Relaxed structures from a DFT study of these cases:
- the reaction Mo(CO)5* + H2 → Mo(CO)4(H2)* + CO on amorphous TiO2 with 4.1 OH per nm², carrying the product of Mo(CO)6 → Mo(CO)5* + CO
- H2 adsorbed on amorphous TiO2 with 4.1 OH per nm², carrying the product of Mo(CO)6 → Mo(CO)5* + CO
- the reaction Mo(CO)5* + H2 → Mo(CO)5(H2) (which leaves the surface) on amorphous TiO2 with 4.1 OH per nm², carrying the product of Mo(CO)6 → Mo(CO)5* + CO

They can include metastable forms and reference structures, such as a clean host or a free molecule. Learned potentials proposed many of the starting structures, and made any amorphous part.

A slab (C5H8MoO80Ti36), relaxed in r2SCAN+rVV10 with the first 47 atoms held:
130
Lattice="13 0 0 -6.5 11.2583 0 0 0 30" pbc="T T F"
O 7.145 3.862 6
O -3.152 5.491 6.403
O 4.19 3.112 6.476
O 3.922 0.177 6.751
Ti 8.773 4.061 6.781
O -2.293 8.465 6.923
O 9.6 2.466 7.042
Ti 5.65 3.967 7.07
Ti -2.344 6.75 7.476
Ti 3.905 1.723 7.724
O 5.365 5.664 7.66
Ti -2.189 10.043 7.885
O -0.652 6.258 7.987
Ti 9.406 1.253 8.396
O 8.118 4.448 8.43
O 4.618 8.38 8.356
O 4.009 11.092 8.418
O 5.609 2.754 8.466
O 7.615 0.843 8.588
O 2.293 1.978 8.579
O -0.467 9.516 8.633
O -3.709 9.711 8.83
Ti 5.281 6.845 9.042
O 4.681 0.531 9.054
O -3.212 6.684 9.059
O 7.301 7.459 9.077
O 1.489 4.777 9.332
O 6.505 10.214 9.358
Ti 4.756 9.804 9.48
Ti 6.247 1.338 9.596
Ti 8.244 5.801 9.605
Ti 0.102 5.889 9.558
Ti -5.104 9.102 9.731
O 9.808 2.031 9.946
O 3.756 6.204 9.909
Ti 1.299 1.832 10.098
Ti 0.307 9.35 10.187
O 2.165 9.78 10.227
O -0.526 1.768 10.281
O 6.402 5.481 10.282
O 0.693 7.411 10.531
Ti 2.87 4.807 10.566
O -1.097 5.112 10.661
O 4.293 3.589 10.766
O 5.373 8.192 10.752
O -0.17 11.157 10.923
O 1.778 0.325 10.963
O 6.782 2.577 11.079
Ti 10.988 1.424 11.196
O 8.901 5.036 11.153
O 1.807 3.081 11.344
O -1.373 8.973 11.309
O 4.395 10.725 11.27
Ti 5.806 4.259 11.446
O -4.422 8.736 11.429
Ti -2.453 4.95 11.835
Ti 2.671 10.124 11.953
O 1.97 5.518 12.102
O 8.784 0.714 12.161
O 10.7 3.055 12.151
Ti 1.511 7.3 12.283
Ti -2.865 8.569 12.305
O 4.683 5.6 12.365
Ti 5.064 7.513 12.359
O 3.137 8.136 12.357
O 0.947 9.338 12.418
O -2.458 6.765 12.516
Ti 2.168 0.092 12.733
Ti 7.454 1.82 12.672
Ti -0.738 10.373 12.681
O -2.704 10.559 12.759
O 6.797 6.985 12.998
O 11.935 1.195 13.083
Ti 1.882 3.398 13.216
O 6.306 3.907 13.332
O 5.477 8.997 13.446
O 6.256 0.738 13.465
O 2.197 1.653 13.587
O -5.57 10.353 13.62
O -2.202 4.758 13.789
O 0.426 6.894 13.778
Ti -1.449 3.011 13.88
H 0.27 5.95 13.948
Ti 5.439 10.821 13.914
O 0.274 3.674 13.952
O -3.779 8.2 14.041
Ti 7.323 8.365 13.994
O 3.515 10.507 14.018
O 8.361 2.606 14.121
O -1.05 9.215 14.087
O 3.248 4.056 14.236
Ti 4.776 4.969 14.189
Ti -2.939 6.443 14.415
O 4.365 6.724 14.657
H 7.089 0.345 15.006
Ti 7.477 4.167 15.044
O 8.508 5.617 14.991
O 1.476 8.891 15.299
O 10.773 2.419 15.367
Ti -0.279 8.193 15.388
O 7.875 0.337 15.583
O -1.708 6.905 15.551
Ti 2.733 10.072 15.626
O 5.876 4.721 15.692
O 6.72 8.127 15.694
O 5.799 11.136 15.66
Ti 9.05 1.882 15.795
Ti 5.023 7.576 16.125
H 6.306 10.468 16.144
O 8.155 3.218 16.528
O 0.853 6.463 16.463
O 4.015 8.995 16.459
O 9.828 0.378 16.831
H 10.797 0.382 16.89
O -0.674 9.008 16.951
C 1.781 6.288 17.149
O 3.354 2.929 17.431
H 5.583 5.685 17.458
H -1.423 8.771 17.506
O 5.064 6.487 17.645
C 3.295 3.99 17.851
H 6.751 3.963 18.477
Mo 3.076 5.895 18.593
H 6.406 4.288 19.052
C 2.816 7.833 19.224
C 1.442 5.347 19.532
O 2.611 8.909 19.548
O 0.472 5.026 20.064
C 4.037 5.396 20.373
O 4.427 5.098 21.402

A slab (C5H8MoO80Ti36), relaxed in r2SCAN+rVV10 with the first 47 atoms held:
130
Lattice="13 0 0 -6.5 11.2583 0 0 0 30" pbc="T T F"
O 7.145 3.862 6
O -3.152 5.491 6.403
O 4.19 3.112 6.476
O 3.922 0.177 6.751
Ti 8.773 4.061 6.781
O -2.293 8.465 6.923
O 9.6 2.466 7.042
Ti 5.65 3.967 7.07
Ti -2.344 6.75 7.476
Ti 3.905 1.723 7.724
O 5.365 5.664 7.66
Ti -2.189 10.043 7.885
O -0.652 6.258 7.987
Ti 9.406 1.253 8.396
O 8.118 4.448 8.43
O 4.618 8.38 8.356
O 4.009 11.092 8.418
O 5.609 2.754 8.466
O 7.615 0.843 8.588
O 2.293 1.978 8.579
O -0.467 9.516 8.633
O -3.709 9.711 8.83
Ti 5.281 6.845 9.042
O 4.681 0.531 9.054
O -3.212 6.684 9.059
O 7.301 7.459 9.077
O 1.489 4.777 9.332
O 6.505 10.214 9.358
Ti 4.756 9.804 9.48
Ti 6.247 1.338 9.596
Ti 8.244 5.801 9.605
Ti 0.102 5.889 9.558
Ti -5.104 9.102 9.731
O 9.808 2.031 9.946
O 3.756 6.204 9.909
Ti 1.299 1.832 10.098
Ti 0.307 9.35 10.187
O 2.165 9.78 10.227
O -0.526 1.768 10.281
O 6.402 5.481 10.282
O 0.693 7.411 10.531
Ti 2.87 4.807 10.566
O -1.097 5.112 10.661
O 4.293 3.589 10.766
O 5.373 8.192 10.752
O -0.17 11.157 10.923
O 1.778 0.325 10.963
O 6.781 2.573 11.082
Ti 10.988 1.425 11.197
O 8.899 5.035 11.153
O 1.807 3.082 11.343
O -1.38 8.978 11.29
O 4.392 10.725 11.271
Ti 5.807 4.257 11.444
O -4.407 8.748 11.43
Ti -2.455 4.952 11.835
Ti 2.669 10.123 11.953
O 10.701 3.057 12.148
O 1.968 5.518 12.099
O 8.78 0.716 12.16
Ti 1.506 7.298 12.287
Ti -2.85 8.575 12.317
O 4.683 5.596 12.365
Ti 5.063 7.511 12.358
O 3.131 8.135 12.36
O 0.941 9.34 12.415
O -2.46 6.765 12.52
Ti 2.161 0.09 12.732
Ti 7.454 1.821 12.678
Ti -0.74 10.379 12.667
O -2.702 10.582 12.75
O 6.794 6.992 12.992
O 11.927 1.195 13.086
Ti 1.873 3.396 13.214
O 6.309 3.904 13.33
O 6.262 0.729 13.473
O 5.461 8.996 13.45
O 2.175 1.651 13.589
O -5.581 10.351 13.617
O -2.225 4.753 13.791
O 0.439 6.882 13.793
Ti -1.455 3.013 13.88
O 0.264 3.687 13.947
Ti 5.429 10.819 13.917
H 0.278 5.938 13.958
O -3.791 8.197 14.047
Ti 7.317 8.37 13.995
O -1.103 9.159 14.022
O 3.501 10.512 14.021
O 8.362 2.603 14.13
O 3.244 4.052 14.226
Ti 4.775 4.957 14.185
Ti -2.956 6.44 14.416
O 4.376 6.713 14.661
H 7.079 0.363 15.029
O 8.486 5.621 14.994
Ti 7.478 4.156 15.052
O 1.427 8.926 15.277
O 10.779 2.419 15.372
Ti -0.315 8.203 15.367
O 7.864 0.354 15.607
O -1.721 6.894 15.551
Ti 2.706 10.081 15.624
O 5.859 4.668 15.696
O 6.708 8.141 15.694
O 5.787 11.124 15.665
Ti 9.058 1.887 15.808
Ti 5.008 7.592 16.121
H 6.288 10.459 16.158
O 8.17 3.227 16.537
O 0.828 6.547 16.532
O 3.961 8.985 16.462
O 9.831 0.376 16.833
H 10.802 0.373 16.872
O -0.753 9.075 16.888
H 5.516 5.609 17.246
C 1.766 6.321 17.188
O 3.205 2.893 17.304
H -1.517 8.858 17.431
O 5.062 6.415 17.567
C 3.214 3.946 17.751
H 6.516 9.41 18.473
H 5.805 9.628 18.51
Mo 3.1 5.827 18.568
C 2.94 7.736 19.308
C 1.492 5.287 19.556
O 2.797 8.801 19.698
O 0.54 4.972 20.121
C 4.147 5.211 20.265
O 4.594 4.847 21.247

A slab (C5H6MoO80Ti36), relaxed in r2SCAN+rVV10 with the first 47 atoms held:
128
Lattice="13 0 0 -6.5 11.2583 0 0 0 30" pbc="T T F"
O 7.145 3.862 6
O -3.152 5.491 6.403
O 4.19 3.112 6.476
O 3.922 0.177 6.751
Ti 8.773 4.061 6.781
O -2.293 8.465 6.923
O 9.6 2.466 7.042
Ti 5.65 3.967 7.07
Ti -2.344 6.75 7.476
Ti 3.905 1.723 7.724
O 5.365 5.664 7.66
Ti -2.189 10.043 7.885
O -0.652 6.258 7.987
Ti 9.406 1.253 8.396
O 8.118 4.448 8.43
O 4.618 8.38 8.356
O 4.009 11.092 8.418
O 5.609 2.754 8.466
O 7.615 0.843 8.588
O 2.293 1.978 8.579
O -0.467 9.516 8.633
O -3.709 9.711 8.83
Ti 5.281 6.845 9.042
O 4.681 0.531 9.054
O -3.212 6.684 9.059
O 7.301 7.459 9.077
O 1.489 4.777 9.332
O 6.505 10.214 9.358
Ti 4.756 9.804 9.48
Ti 6.247 1.338 9.596
Ti 8.244 5.801 9.605
Ti 0.102 5.889 9.558
Ti -5.104 9.102 9.731
O 9.808 2.031 9.946
O 3.756 6.204 9.909
Ti 1.299 1.832 10.098
Ti 0.307 9.35 10.187
O 2.165 9.78 10.227
O -0.526 1.768 10.281
O 6.402 5.481 10.282
O 0.693 7.411 10.531
Ti 2.87 4.807 10.566
O -1.097 5.112 10.661
O 4.293 3.589 10.766
O 5.373 8.192 10.752
O -0.17 11.157 10.923
O 1.778 0.325 10.963
O 6.782 2.574 11.081
Ti 10.988 1.425 11.197
O 8.9 5.036 11.153
O 1.806 3.082 11.343
O -1.378 8.976 11.297
O 4.393 10.725 11.271
Ti 5.807 4.257 11.444
O -4.412 8.743 11.429
Ti -2.455 4.952 11.836
Ti 2.67 10.123 11.953
O 10.701 3.057 12.149
O 1.968 5.518 12.1
O 8.782 0.715 12.162
Ti 1.508 7.298 12.286
Ti -2.856 8.574 12.314
O 4.684 5.598 12.364
Ti 5.064 7.512 12.358
O 3.134 8.136 12.359
O 0.943 9.339 12.416
O -2.459 6.766 12.52
Ti 2.163 0.091 12.733
Ti 7.454 1.821 12.677
Ti -0.739 10.377 12.672
O -2.703 10.574 12.754
O 6.795 6.99 12.997
O 11.929 1.196 13.084
Ti 1.875 3.397 13.214
O 6.308 3.905 13.33
O 5.466 8.998 13.448
O 6.26 0.732 13.471
O 2.182 1.652 13.589
O -5.577 10.352 13.619
O -2.219 4.754 13.791
O 0.436 6.886 13.79
Ti -1.453 3.013 13.88
O 0.267 3.684 13.948
Ti 5.43 10.821 13.915
H 0.277 5.942 13.956
O -3.787 8.199 14.045
Ti 7.318 8.369 13.996
O -1.083 9.178 14.045
O 3.507 10.51 14.023
O 8.362 2.604 14.128
O 3.246 4.055 14.226
Ti 4.776 4.961 14.184
Ti -2.951 6.441 14.416
O 4.372 6.717 14.657
H 7.084 0.357 15.02
O 8.493 5.621 14.994
Ti 7.479 4.159 15.05
O 1.445 8.914 15.288
O 10.778 2.418 15.371
Ti -0.302 8.2 15.377
O 7.868 0.349 15.599
O -1.717 6.899 15.551
Ti 2.716 10.078 15.629
O 5.863 4.682 15.694
O 6.709 8.143 15.697
O 5.793 11.129 15.662
Ti 9.056 1.886 15.806
Ti 5.009 7.589 16.119
H 6.314 10.466 16.138
O 8.167 3.225 16.535
O 0.833 6.521 16.515
O 3.98 8.991 16.471
O 9.828 0.377 16.836
H 10.798 0.374 16.891
O -0.728 9.056 16.909
C 1.771 6.298 17.172
O 3.249 2.882 17.278
H 5.532 5.623 17.269
H -1.488 8.837 17.456
O 5.066 6.426 17.578
C 3.244 3.933 17.729
Mo 3.1 5.807 18.556
C 2.902 7.708 19.311
C 1.491 5.237 19.524
O 2.732 8.765 19.71
O 0.539 4.902 20.079
C 4.139 5.192 20.258
O 4.58 4.826 21.243

A slab (C4H8MoO79Ti36), relaxed in r2SCAN+rVV10 with the first 47 atoms held:
128
Lattice="13 0 0 -6.5 11.2583 0 0 0 30" pbc="T T F"
O 7.145 3.862 6
O -3.152 5.491 6.403
O 4.19 3.112 6.476
O 3.922 0.177 6.751
Ti 8.773 4.061 6.781
O -2.293 8.465 6.923
O 9.6 2.466 7.042
Ti 5.65 3.967 7.07
Ti -2.344 6.75 7.476
Ti 3.905 1.723 7.724
O 5.365 5.664 7.66
Ti -2.189 10.043 7.885
O -0.652 6.258 7.987
Ti 9.406 1.253 8.396
O 8.118 4.448 8.43
O 4.618 8.38 8.356
O 4.009 11.092 8.418
O 5.609 2.754 8.466
O 7.615 0.843 8.588
O 2.293 1.978 8.579
O -0.467 9.516 8.633
O -3.709 9.711 8.83
Ti 5.281 6.845 9.042
O 4.681 0.531 9.054
O -3.212 6.684 9.059
O 7.301 7.459 9.077
O 1.489 4.777 9.332
O 6.505 10.214 9.358
Ti 4.756 9.804 9.48
Ti 6.247 1.338 9.596
Ti 8.244 5.801 9.605
Ti 0.102 5.889 9.558
Ti -5.104 9.102 9.731
O 9.808 2.031 9.946
O 3.756 6.204 9.909
Ti 1.299 1.832 10.098
Ti 0.307 9.35 10.187
O 2.165 9.78 10.227
O -0.526 1.768 10.281
O 6.402 5.481 10.282
O 0.693 7.411 10.531
Ti 2.87 4.807 10.566
O -1.097 5.112 10.661
O 4.293 3.589 10.766
O 5.373 8.192 10.752
O -0.17 11.157 10.923
O 1.778 0.325 10.963
O 6.781 2.576 11.082
Ti 10.988 1.425 11.197
O 8.9 5.036 11.153
O 1.806 3.081 11.343
O -1.374 8.974 11.309
O 4.395 10.725 11.271
Ti 5.807 4.257 11.444
O -4.419 8.739 11.429
Ti -2.454 4.951 11.836
Ti 2.671 10.121 11.952
O 10.7 3.057 12.15
O 1.97 5.517 12.1
O 8.786 0.714 12.161
Ti 1.509 7.299 12.284
Ti -2.864 8.57 12.308
O 4.683 5.601 12.362
Ti 5.064 7.515 12.359
O 3.137 8.137 12.358
O 0.949 9.336 12.416
O -2.46 6.765 12.519
Ti 2.167 0.09 12.733
Ti 7.454 1.814 12.673
Ti -0.736 10.363 12.688
O -2.704 10.559 12.764
O 6.795 6.99 12.998
O 11.932 1.197 13.083
Ti 1.878 3.395 13.213
O 6.303 3.911 13.333
O 6.261 0.731 13.471
O 5.47 8.999 13.45
O 2.191 1.651 13.587
O -5.574 10.353 13.619
O -2.213 4.756 13.791
O 0.428 6.89 13.778
Ti -1.452 3.014 13.879
O 0.27 3.68 13.949
Ti 5.434 10.824 13.914
H 0.29 5.945 13.96
O -3.785 8.2 14.042
Ti 7.319 8.369 13.997
O 3.511 10.515 14.022
O 8.357 2.606 14.125
O -1.049 9.196 14.078
O 3.247 4.057 14.226
Ti 4.773 4.966 14.182
Ti -2.949 6.442 14.416
O 4.37 6.725 14.652
H 7.088 0.353 15.015
Ti 7.475 4.161 15.048
O 8.493 5.619 14.991
O 1.467 8.907 15.301
O 10.775 2.422 15.369
Ti -0.276 8.181 15.402
O 7.871 0.347 15.597
O -1.725 6.908 15.554
Ti 2.725 10.084 15.63
O 5.858 4.69 15.697
O 6.713 8.136 15.698
O 5.799 11.142 15.661
Ti 9.053 1.889 15.801
Ti 5.009 7.592 16.114
H 6.309 10.473 16.139
O 8.161 3.226 16.533
O 0.815 6.507 16.475
O 4.009 9.01 16.466
O 9.831 0.387 16.837
H 10.801 0.388 16.884
O -0.698 9.029 16.941
H 5.49 5.608 17.227
C 1.731 6.297 17.183
O 3.038 2.947 17.277
H -1.46 8.796 17.479
O 5.055 6.416 17.575
C 3.122 3.999 17.721
Mo 3.06 5.895 18.495
C 2.801 7.82 19.147
O 2.549 8.89 19.464
C 1.53 5.352 19.589
H 4.347 5.076 19.871
H 4.278 5.804 20.145
O 0.618 5.033 20.219

A slab (C5H8MoO80Ti36), relaxed in r2SCAN+rVV10 with the first 47 atoms held:
130
Lattice="13 0 0 -6.5 11.2583 0 0 0 30" pbc="T T F"
O 7.145 3.862 6
O -3.152 5.491 6.403
O 4.19 3.112 6.476
O 3.922 0.177 6.751
Ti 8.773 4.061 6.781
O -2.293 8.465 6.923
O 9.6 2.466 7.042
Ti 5.65 3.967 7.07
Ti -2.344 6.75 7.476
Ti 3.905 1.723 7.724
O 5.365 5.664 7.66
Ti -2.189 10.043 7.885
O -0.652 6.258 7.987
Ti 9.406 1.253 8.396
O 8.118 4.448 8.43
O 4.618 8.38 8.356
O 4.009 11.092 8.418
O 5.609 2.754 8.466
O 7.615 0.843 8.588
O 2.293 1.978 8.579
O -0.467 9.516 8.633
O -3.709 9.711 8.83
Ti 5.281 6.845 9.042
O 4.681 0.531 9.054
O -3.212 6.684 9.059
O 7.301 7.459 9.077
O 1.489 4.777 9.332
O 6.505 10.214 9.358
Ti 4.756 9.804 9.48
Ti 6.247 1.338 9.596
Ti 8.244 5.801 9.605
Ti 0.102 5.889 9.558
Ti -5.104 9.102 9.731
O 9.808 2.031 9.946
O 3.756 6.204 9.909
Ti 1.299 1.832 10.098
Ti 0.307 9.35 10.187
O 2.165 9.78 10.227
O -0.526 1.768 10.281
O 6.402 5.481 10.282
O 0.693 7.411 10.531
Ti 2.87 4.807 10.566
O -1.097 5.112 10.661
O 4.293 3.589 10.766
O 5.373 8.192 10.752
O -0.17 11.157 10.923
O 1.778 0.325 10.963
O 6.78 2.573 11.082
Ti 10.988 1.426 11.197
O 8.899 5.034 11.153
O 1.807 3.082 11.343
O -1.381 8.978 11.288
O 4.392 10.725 11.271
Ti 5.807 4.257 11.444
O -4.405 8.75 11.43
Ti -2.456 4.952 11.835
Ti 2.669 10.123 11.953
O 10.702 3.057 12.148
O 1.968 5.518 12.099
O 8.779 0.716 12.16
Ti 1.506 7.297 12.288
Ti -2.848 8.576 12.318
O 4.683 5.596 12.365
Ti 5.063 7.511 12.358
O 3.131 8.135 12.36
O 0.94 9.34 12.414
O -2.461 6.765 12.52
Ti 2.16 0.089 12.732
Ti 7.454 1.821 12.679
Ti -0.74 10.38 12.665
O -2.701 10.585 12.749
O 6.793 6.992 12.993
O 11.927 1.195 13.087
Ti 1.872 3.395 13.214
O 6.309 3.903 13.329
O 6.262 0.728 13.474
O 5.459 8.996 13.451
O 2.173 1.651 13.589
O -5.582 10.35 13.618
O -2.226 4.752 13.791
O 0.439 6.881 13.794
Ti -1.455 3.013 13.88
O 0.263 3.688 13.947
Ti 5.427 10.819 13.917
H 0.278 5.936 13.958
O -3.793 8.197 14.048
Ti 7.316 8.37 13.996
O -1.109 9.153 14.014
O 3.5 10.513 14.021
O 8.362 2.603 14.13
O 3.245 4.051 14.225
Ti 4.775 4.956 14.185
Ti -2.957 6.44 14.416
O 4.376 6.711 14.662
H 7.077 0.365 15.03
O 8.485 5.622 14.995
Ti 7.478 4.155 15.052
O 1.422 8.929 15.271
O 10.78 2.418 15.372
Ti -0.319 8.205 15.364
O 7.862 0.356 15.608
O -1.722 6.894 15.552
Ti 2.703 10.081 15.622
O 5.858 4.666 15.696
O 6.705 8.142 15.695
O 5.785 11.122 15.666
Ti 9.058 1.887 15.809
Ti 5.005 7.591 16.121
H 6.287 10.456 16.158
O 8.171 3.227 16.538
O 0.825 6.555 16.536
O 3.954 8.982 16.461
O 9.831 0.375 16.832
H 10.802 0.37 16.87
O -0.759 9.084 16.88
H 5.515 5.608 17.245
C 1.763 6.325 17.19
O 3.198 2.894 17.296
H -1.522 8.871 17.425
O 5.06 6.413 17.567
C 3.208 3.945 17.745
H 6.477 9.36 18.483
H 5.774 9.6 18.526
Mo 3.098 5.825 18.567
C 2.941 7.732 19.313
C 1.492 5.282 19.557
O 2.8 8.795 19.706
O 0.54 4.965 20.122
C 4.144 5.201 20.261
O 4.591 4.832 21.242

A slab (C5H6MoO80Ti36), relaxed in r2SCAN+rVV10 with the first 47 atoms held:
128
Lattice="13 0 0 -6.5 11.2583 0 0 0 30" pbc="T T F"
O 7.145 3.862 6
O -3.152 5.491 6.403
O 4.19 3.112 6.476
O 3.922 0.177 6.751
Ti 8.773 4.061 6.781
O -2.293 8.465 6.923
O 9.6 2.466 7.042
Ti 5.65 3.967 7.07
Ti -2.344 6.75 7.476
Ti 3.905 1.723 7.724
O 5.365 5.664 7.66
Ti -2.189 10.043 7.885
O -0.652 6.258 7.987
Ti 9.406 1.253 8.396
O 8.118 4.448 8.43
O 4.618 8.38 8.356
O 4.009 11.092 8.418
O 5.609 2.754 8.466
O 7.615 0.843 8.588
O 2.293 1.978 8.579
O -0.467 9.516 8.633
O -3.709 9.711 8.83
Ti 5.281 6.845 9.042
O 4.681 0.531 9.054
O -3.212 6.684 9.059
O 7.301 7.459 9.077
O 1.489 4.777 9.332
O 6.505 10.214 9.358
Ti 4.756 9.804 9.48
Ti 6.247 1.338 9.596
Ti 8.244 5.801 9.605
Ti 0.102 5.889 9.558
Ti -5.104 9.102 9.731
O 9.808 2.031 9.946
O 3.756 6.204 9.909
Ti 1.299 1.832 10.098
Ti 0.307 9.35 10.187
O 2.165 9.78 10.227
O -0.526 1.768 10.281
O 6.402 5.481 10.282
O 0.693 7.411 10.531
Ti 2.87 4.807 10.566
O -1.097 5.112 10.661
O 4.293 3.589 10.766
O 5.373 8.192 10.752
O -0.17 11.157 10.923
O 1.778 0.325 10.963
O 6.781 2.573 11.082
Ti 10.988 1.426 11.197
O 8.899 5.035 11.153
O 1.807 3.081 11.343
O -1.382 8.978 11.287
O 4.392 10.725 11.272
Ti 5.807 4.257 11.444
O -4.404 8.75 11.429
Ti -2.456 4.953 11.835
Ti 2.669 10.122 11.953
O 10.701 3.058 12.148
O 1.967 5.519 12.098
O 8.78 0.716 12.161
Ti 1.506 7.297 12.288
Ti -2.847 8.577 12.319
O 4.683 5.596 12.363
Ti 5.061 7.511 12.358
O 3.131 8.136 12.359
O 0.94 9.341 12.415
O -2.461 6.766 12.52
Ti 2.159 0.088 12.732
Ti 7.455 1.821 12.679
Ti -0.74 10.381 12.664
O -2.701 10.586 12.749
O 6.792 6.991 12.996
O 11.926 1.196 13.086
Ti 1.872 3.393 13.214
O 6.307 3.904 13.33
O 6.262 0.728 13.474
O 5.459 8.996 13.45
O 2.171 1.649 13.59
O -5.582 10.349 13.618
O -2.227 4.753 13.791
O 0.439 6.881 13.793
Ti -1.456 3.014 13.88
O 0.263 3.688 13.947
Ti 5.426 10.819 13.914
H 0.28 5.937 13.96
O -3.794 8.196 14.048
Ti 7.314 8.369 13.999
O -1.11 9.151 14.011
O 3.501 10.512 14.023
O 8.361 2.605 14.13
O 3.244 4.049 14.224
Ti 4.773 4.958 14.184
Ti -2.957 6.441 14.416
O 4.367 6.714 14.655
H 7.079 0.363 15.028
O 8.485 5.622 14.995
Ti 7.476 4.158 15.052
O 1.424 8.929 15.277
O 10.778 2.42 15.372
Ti -0.319 8.206 15.364
O 7.864 0.355 15.607
O -1.723 6.896 15.552
Ti 2.705 10.082 15.626
O 5.858 4.677 15.695
O 6.7 8.144 15.699
O 5.789 11.124 15.663
Ti 9.057 1.888 15.809
Ti 4.999 7.589 16.117
H 6.312 10.461 16.136
O 8.167 3.228 16.537
O 0.819 6.554 16.533
O 3.961 8.986 16.467
O 9.828 0.377 16.834
H 10.797 0.37 16.885
O -0.762 9.089 16.877
C 1.756 6.318 17.186
O 3.201 2.887 17.281
H 5.518 5.62 17.263
H -1.535 8.886 17.412
O 5.052 6.423 17.573
C 3.211 3.938 17.732
Mo 3.089 5.812 18.563
C 2.903 7.712 19.322
C 1.484 5.25 19.542
O 2.738 8.767 19.727
O 0.532 4.921 20.101
C 4.137 5.195 20.258
O 4.588 4.834 21.24
